Relaxed structures: Fm-3m Ag(110) on C2/c YNbO4(010)

7 cells of Ag(110) on 3 of YNbO4(010), with [1-1-1] along [100]; the film is strained by +1.8% and −4.5% in the plane and +2.3% along its normal. The learned potential PET-MAD placed the film on the substrate, for up to three pairs of terminations. DFT then relaxed up to 6 Å on each side of the interface, with the rest of the substrate held and the rest of the film rigid, and the same atoms of each slab alone.

The interface (Ag56Nb24O96Y24), relaxed in r2SCAN+rVV10:
200
Lattice="-4.6716 5.2699 0 -10.5473 -5.2699 0 0 0 48" pbc="T T F"
O -10.395 -1.086 7.328
O -5.322 -1.086 7.328
O -12.427 1.097 7.327
O -7.354 1.097 7.327
O -2.281 1.097 7.327
O -4.921 4.184 7.328
Y -9.078 -2.634 8.317
Y -8.677 2.636 8.317
Y -3.604 2.636 8.317
Nb -11.414 0.003 8.382
Nb -6.341 0.002 8.382
Nb -1.268 0.003 8.382
O -10.588 -4.006 9.209
O -12.636 -1.265 9.203
O -7.563 -1.265 9.203
O -10.187 1.264 9.209
O -5.114 1.264 9.209
O -7.162 4.005 9.203
O -8.106 -3.956 10.015
O -10.047 -1.314 10.015
O -4.974 -1.314 10.015
O -7.705 1.314 10.015
O -2.632 1.314 10.015
O -4.572 3.956 10.015
Nb -13.951 0.001 10.79
Nb -8.878 0.001 10.79
Nb -3.805 0.001 10.79
Y -11.613 -2.634 11.039
Y -6.54 -2.634 11.039
Y -6.139 2.635 11.039
O -10.486 -4.426 11.915
O -12.743 -0.844 11.912
O -7.67 -0.844 11.912
O -2.597 -0.844 11.912
O -10.085 0.844 11.915
O -5.012 0.844 11.915
O -7.884 -3.478 12.798
O -10.273 -1.791 12.798
O -5.2 -1.791 12.798
O -7.483 1.791 12.798
O -2.41 1.791 12.798
O -4.798 3.478 12.798
Y -11.414 0 13.697
Y -6.341 0 13.697
Y -1.268 0 13.697
Nb -9.078 -2.635 13.938
Nb -8.677 2.635 13.938
Nb -3.604 2.635 13.938
O -10.239 -3.93 14.758
O -12.991 -1.34 14.758
O -7.918 -1.339 14.758
O -2.845 -1.339 14.758
O -9.838 1.34 14.758
O -4.765 1.339 14.758
O -10.454 -1.34 15.452
O -5.381 -1.339 15.452
O -12.374 1.34 15.452
O -7.301 1.34 15.452
O -2.228 1.339 15.452
O -4.98 3.93 15.452
Nb -11.615 -2.635 16.272
Nb -6.542 -2.635 16.272
Nb -6.141 2.635 16.272
Y -13.951 0 16.514
Y -8.878 0 16.514
Y -3.805 0 16.514
O -10.42 -3.478 17.412
O -12.809 -1.791 17.412
O -7.736 -1.791 17.412
O -10.019 1.791 17.412
O -4.946 1.791 17.412
O -7.335 3.478 17.412
O -10.22 -0.844 18.262
O -5.147 -0.844 18.262
O -12.609 0.844 18.262
O -7.536 0.844 18.262
O -2.463 0.844 18.262
O -4.745 4.426 18.262
Y -9.078 -2.635 19.16
Y -8.677 2.635 19.16
Y -3.604 2.635 19.16
Nb -11.414 0 19.401
Nb -6.341 0 19.401
Nb -1.268 0 19.401
O -10.655 -3.975 20.221
O -12.575 -1.295 20.221
O -7.502 -1.296 20.221
O -10.253 1.296 20.221
O -5.181 1.296 20.221
O -7.101 3.974 20.221
O -8.118 -3.975 20.916
O -10.038 -1.295 20.916
O -4.965 -1.296 20.916
O -7.717 1.296 20.916
O -2.644 1.296 20.916
O -4.564 3.975 20.916
Nb -13.951 0 21.736
Nb -8.878 0 21.736
Nb -3.805 0 21.736
Y -11.615 -2.635 21.977
Y -6.542 -2.635 21.977
Y -6.141 2.635 21.977
O -10.473 -4.426 22.875
O -12.756 -0.844 22.875
O -7.683 -0.844 22.875
O -2.61 -0.844 22.875
O -10.072 0.844 22.875
O -4.999 0.844 22.875
O -7.884 -3.484 23.743
O -10.275 -1.782 23.743
O -5.2 -1.785 23.744
O -7.479 1.781 23.742
O -2.407 1.784 23.742
O -4.801 3.486 23.742
Y -11.417 -0.001 24.633
Y -6.337 0.001 24.633
Y -1.269 0 24.629
Nb -9.081 -2.633 24.876
Nb -8.673 2.633 24.875
Nb -3.604 2.636 24.877
O -10.281 -3.92 25.657
O -12.955 -1.342 25.657
O -7.875 -1.349 25.663
O -2.805 -1.347 25.655
O -9.878 1.346 25.659
O -4.798 1.342 25.659
O -10.362 -1.345 26.439
O -5.289 -1.349 26.433
O -12.466 1.347 26.43
O -7.391 1.349 26.441
O -2.315 1.359 26.436
O -4.887 3.91 26.434
Nb -11.625 -2.619 27.21
Nb -6.54 -2.639 27.177
Nb -6.127 2.622 27.216
Y -13.979 0.016 27.41
Y -8.87 -0.004 27.429
Y -3.78 -0.012 27.407
O -10.636 -3.674 28.316
O -7.546 -1.598 28.306
O -12.619 -1.542 28.316
O -5.147 1.538 28.324
O -10.206 1.579 28.296
O -7.103 3.7 28.311
Ag -1.206 -0.111 30.383
Ag -7.939 -2.389 30.513
Ag -10.715 -1.607 30.498
Ag -13.609 -0.894 30.515
Ag -4.019 0.669 30.539
Ag -6.892 1.37 30.483
Ag -9.671 2.157 30.513
Ag -9.831 -3.917 31.87
Ag -5.963 -0.87 31.891
Ag -8.805 -0.111 31.874
Ag -11.653 0.637 31.882
Ag -2.097 2.125 31.908
Ag -4.973 2.925 31.908
Ag -7.787 3.677 31.879
Ag -7.897 -2.381 33.367
Ag -10.727 -1.629 33.37
Ag -13.558 -0.877 33.394
Ag -1.201 -0.113 33.386
Ag -4.056 0.65 33.403
Ag -6.883 1.399 33.37
Ag -9.723 2.147 33.372
Ag -9.816 -3.883 34.837
Ag -5.977 -0.87 34.838
Ag -8.806 -0.115 34.83
Ag -11.64 0.639 34.837
Ag -2.107 2.141 34.845
Ag -4.96 2.904 34.845
Ag -7.8 3.651 34.838
Ag -7.892 -2.373 36.321
Ag -10.734 -1.621 36.321
Ag -13.575 -0.868 36.321
Ag -1.198 -0.115 36.321
Ag -4.04 0.638 36.321
Ag -6.881 1.391 36.321
Ag -9.722 2.144 36.321
Ag -9.817 -3.881 37.785
Ag -5.964 -0.87 37.785
Ag -8.806 -0.117 37.785
Ag -11.647 0.636 37.785
Ag -2.111 2.142 37.785
Ag -4.953 2.895 37.785
Ag -7.794 3.647 37.785
Ag -7.892 -2.375 39.297
Ag -10.733 -1.622 39.297
Ag -13.575 -0.869 39.297
Ag -1.197 -0.117 39.297
Ag -4.039 0.636 39.297
Ag -6.88 1.389 39.297
Ag -9.722 2.142 39.297
Ag -9.82 -3.882 40.682
Ag -5.967 -0.87 40.682
Ag -8.809 -0.117 40.682
Ag -11.65 0.635 40.682
Ag -2.115 2.141 40.682
Ag -4.956 2.894 40.682
Ag -7.797 3.647 40.682

The strained slab of Fm-3m Ag(110) alone (Ag56), relaxed in r2SCAN+rVV10:
56
Lattice="-4.6716 5.2699 0 -10.5473 -5.2699 0 0 0 24" pbc="T T F"
Ag -7.893 -2.376 6.897
Ag -10.734 -1.623 6.897
Ag -13.576 -0.87 6.897
Ag -1.198 -0.117 6.897
Ag -4.04 0.636 6.897
Ag -6.882 1.389 6.897
Ag -9.723 2.142 6.897
Ag -9.818 -3.881 8.283
Ag -5.965 -0.87 8.283
Ag -8.806 -0.117 8.283
Ag -11.648 0.636 8.283
Ag -2.112 2.142 8.283
Ag -4.953 2.894 8.283
Ag -7.795 3.647 8.283
Ag -7.891 -2.376 9.794
Ag -10.733 -1.623 9.794
Ag -13.574 -0.87 9.794
Ag -1.197 -0.117 9.794
Ag -4.038 0.635 9.794
Ag -6.88 1.388 9.794
Ag -9.721 2.141 9.794
Ag -9.818 -3.881 11.258
Ag -5.965 -0.87 11.258
Ag -8.806 -0.117 11.258
Ag -11.648 0.636 11.258
Ag -2.112 2.142 11.258
Ag -4.954 2.895 11.258
Ag -7.795 3.647 11.258
Ag -7.892 -2.375 12.741
Ag -10.733 -1.622 12.741
Ag -13.575 -0.869 12.741
Ag -1.197 -0.116 12.741
Ag -4.039 0.636 12.741
Ag -6.88 1.389 12.741
Ag -9.722 2.142 12.741
Ag -9.816 -3.882 14.205
Ag -5.963 -0.871 14.205
Ag -8.805 -0.118 14.205
Ag -11.646 0.634 14.205
Ag -2.11 2.14 14.205
Ag -4.952 2.893 14.205
Ag -7.793 3.646 14.205
Ag -7.891 -2.377 15.717
Ag -10.732 -1.624 15.717
Ag -13.574 -0.871 15.717
Ag -1.196 -0.118 15.717
Ag -4.038 0.635 15.717
Ag -6.879 1.388 15.717
Ag -9.721 2.141 15.717
Ag -9.82 -3.883 17.102
Ag -5.967 -0.872 17.102
Ag -8.808 -0.119 17.102
Ag -11.65 0.634 17.102
Ag -2.114 2.14 17.102
Ag -4.955 2.893 17.102
Ag -7.797 3.645 17.102
